Relaxed crystal structures

LaNi2Al5 (Immm), relaxed in r2SCAN:
{"group": "Immm", "cell": {"a": 7.001, "b": 9.684, "c": 4.012}, "sites": [["La", "2a", 0, 0, 0], ["Ni", "4h", 0, 0.2654, 0.5], ["Al", "2b", 0, 0.5, 0.5], ["Al", "8n", 0.189, 0.3388, 0]]}

LaNi4B (P6/mmm), relaxed in r2SCAN:
{"group": "P6/mmm", "cell": {"a": 5.074, "c": 6.93}, "sites": [["La", "1a", 0, 0, 0], ["La", "1b", 0, 0, 0.5], ["Ni", "2c", "1/3", "2/3", 0], ["Ni", "6i", 0.5, 0, 0.2945], ["B", "2d", "1/3", "2/3", 0.5]]}

LaNi3Al5 (P4mm), relaxed in PBE:
{"group": "P4mm", "cell": {"a": 4.168, "c": 8.312}, "sites": [["La", "1a", 0, 0, 0], ["Ni", "1b", 0.5, 0.5, 0.1578], ["Al", "2c", 0.5, 0, 0.3138], ["Ni", "1a", 0, 0, 0.4926], ["Ni", "1b", 0.5, 0.5, 0.4847], ["Al", "2c", 0.5, 0, 0.6592], ["Al", "1b", 0.5, 0.5, 0.8685]]}

LaNi2Al3 (Cmcm), relaxed in r2SCAN:
{"group": "Cmcm", "cell": {"a": 10.204, "b": 7.769, "c": 5.098}, "sites": [["La", "4c", 0, 0.3502, 0.25], ["Ni", "8e", 0.1989, 0, 0], ["Al", "4c", 0, 0.9381, 0.25], ["Al", "8g", 0.1991, 0.7228, 0.25]]}

LaNi2B6 (Immm), relaxed in r2SCAN:
{"group": "Immm", "cell": {"a": 6.467, "b": 8.305, "c": 3.166}, "sites": [["La", "2a", 0, 0, 0], ["Ni", "4h", 0, 0.342, 0.5], ["B", "4f", 0.1428, 0.5, 0], ["B", "8n", 0.2332, 0.3041, 0]]}

La2Ni5B4 (C2/m), relaxed in PBE:
{"group": "C2/m", "cell": {"a": 9.756, "b": 5.188, "c": 5.666, "beta": 98.02}, "sites": [["La", "4i", 0.3497, 0, 0.6527], ["Ni", "8j", 0.1185, 0.2473, 0.8761], ["Ni", "2c", 0, 0, 0.5], ["B", "4i", 0.0532, 0, 0.1486], ["B", "4i", 0.2275, 0, 0.1371]]}

La2Ni5B4 (C2/m), relaxed in PBE:
{"group": "C2/m", "cell": {"a": 9.809, "b": 5.156, "c": 6.822, "beta": 125.04}, "sites": [["La", "4i", 0.7742, 0, 0.3524], ["Ni", "8j", 0.0771, 0.2482, 0.8746], ["Ni", "2d", 0, 0.5, 0.5], ["B", "4i", 0.0974, 0, 0.1353], ["B", "4i", 0.2785, 0, 0.1599]]}

La2Ni5B4 (C2/m), relaxed in r2SCAN:
{"group": "C2/m", "cell": {"a": 9.752, "b": 5.122, "c": 6.782, "beta": 124.88}, "sites": [["La", "4i", 0.7744, 0, 0.3527], ["Ni", "8j", 0.0775, 0.2475, 0.8746], ["Ni", "2d", 0, 0.5, 0.5], ["B", "4i", 0.097, 0, 0.1353], ["B", "4i", 0.2787, 0, 0.1596]]}

LaNi2B3 (C2/m), relaxed in PBE:
{"group": "C2/m", "cell": {"a": 9.905, "b": 4.999, "c": 7.207, "beta": 123.97}, "sites": [["La", "4i", 0.7826, 0, 0.3499], ["Ni", "8j", 0.0692, 0.2497, 0.878], ["B", "4i", 0.0979, 0, 0.1323], ["B", "4i", 0.2655, 0, 0.1293], ["B", "4i", 0.4648, 0, 0.3678]]}

LaNi2B3 (C2/m), no spin, relaxed in r2SCAN:
{"group": "C2/m", "cell": {"a": 9.842, "b": 4.966, "c": 7.163, "beta": 123.56}, "sites": [["La", "4i", 0.7823, 0, 0.3505], ["Ni", "8j", 0.0701, 0.25, 0.8794], ["B", "4i", 0.0971, 0, 0.1327], ["B", "4i", 0.2649, 0, 0.1282], ["B", "4i", 0.4653, 0, 0.3674]]}

LaNi2Si5 (P4mm), relaxed in r2SCAN:
{"group": "P4mm", "cell": {"a": 4.151, "c": 7.159}, "sites": [["La", "1a", 0, 0, 0], ["Ni", "1b", 0.5, 0.5, 0.1752], ["Si", "2c", 0.5, 0, 0.3255], ["Ni", "1a", 0, 0, 0.5119], ["Si", "2c", 0.5, 0, 0.6679], ["Si", "1b", 0.5, 0.5, 0.855]]}
